Relaxed surfaces of SnCoTaW (I4/mmm)

Miller indices refer to the conventional cell with roughly a = 3.2 Å, c = 27.2 Å. A slab's termination, or an adsorbate's site, needn't be the most stable one. Unless it was free, the lattice is the bulk crystal's, which may come from another functional.

A (001) slab (4 Co, 4 Sn, 4 Ta and 4 W atoms), relaxed in RPBE:
16
Lattice="4.5295 0 0 0 4.5295 0 0 0 25.8459" pbc="T T F"
Sn 0 0 7.255
Sn 2.265 2.265 7.255
Co 2.265 0 9.173
Co 0 2.265 9.173
Ta 0 0 10.435
Ta 2.265 2.265 10.435
W 2.265 0 12.162
W 0 2.265 12.162
W 0 0 13.683
W 2.265 2.265 13.683
Ta 2.265 0 15.411
Ta 0 2.265 15.411
Co 0 0 16.673
Co 2.265 2.265 16.673
Sn 2.265 0 18.591
Sn 0 2.265 18.591

A (001) slab with H added as an adsorbate (8 Co, 1 H, 8 Sn, 8 Ta and 8 W atoms), relaxed in RPBE with the first 16 atoms held:
33
Lattice="4.5295 4.5295 0 -4.5295 4.5295 0 0 0 25.8459" pbc="T T F"
Sn 0 0 6.005
Sn -2.265 2.265 6.005
Sn 2.265 2.265 6.005
Sn 0 4.53 6.005
Co 0 2.265 7.923
Co -2.265 4.53 7.923
Co 2.265 4.53 7.923
Co 0 6.794 7.923
Ta 0 0 9.185
Ta -2.265 2.265 9.185
Ta 2.265 2.265 9.185
Ta 0 4.53 9.185
W 0 2.265 10.912
W -2.265 4.53 10.912
W 2.265 4.53 10.912
W 0 6.794 10.912
W -2.265 2.269 12.439
W -4.524 4.529 12.439
W -0.005 4.529 12.439
W -2.264 6.789 12.439
Ta 2.266 4.529 14.114
Ta 0 2.264 14.16
Ta -2.264 4.528 14.189
Ta 0 6.794 14.161
Co 2.262 2.287 15.449
Co 4.508 4.532 15.449
Co 0.028 4.53 15.45
Co 2.264 6.766 15.45
Sn 2.271 4.523 17.064
Sn -2.263 4.528 17.35
Sn 0.002 2.263 17.37
Sn 0 6.794 17.37
H 2.264 4.53 18.801

A (001) slab with H added as an adsorbate (8 Co, 1 H, 8 Sn, 8 Ta and 8 W atoms), relaxed in RPBE with the first 16 atoms held:
33
Lattice="4.5295 4.5295 0 -4.5295 4.5295 0 0 0 25.8459" pbc="T T F"
Sn 0 0 6.005
Sn -2.265 2.265 6.005
Sn 2.265 2.265 6.005
Sn 0 4.53 6.005
Co 0 2.265 7.923
Co -2.265 4.53 7.923
Co 2.265 4.53 7.923
Co 0 6.794 7.923
Ta 0 0 9.185
Ta -2.265 2.265 9.185
Ta 2.265 2.265 9.185
Ta 0 4.53 9.185
W 0 2.265 10.912
W -2.265 4.53 10.912
W 2.265 4.53 10.912
W 0 6.794 10.912
W 0 0.002 12.445
W -2.264 2.264 12.438
W 2.264 2.264 12.438
W 0 4.529 12.432
Ta 0 2.272 14.159
Ta -2.261 4.528 14.158
Ta 2.261 4.528 14.158
Ta 0 6.794 14.156
Co 0 4.548 15.411
Co -2.266 6.781 15.425
Co 2.266 6.781 15.425
Co 0 0.017 15.482
H 0 0.005 17.024
Sn 0 2.327 17.344
Sn -2.212 4.546 17.343
Sn 2.212 4.546 17.343
Sn 0 6.756 17.336
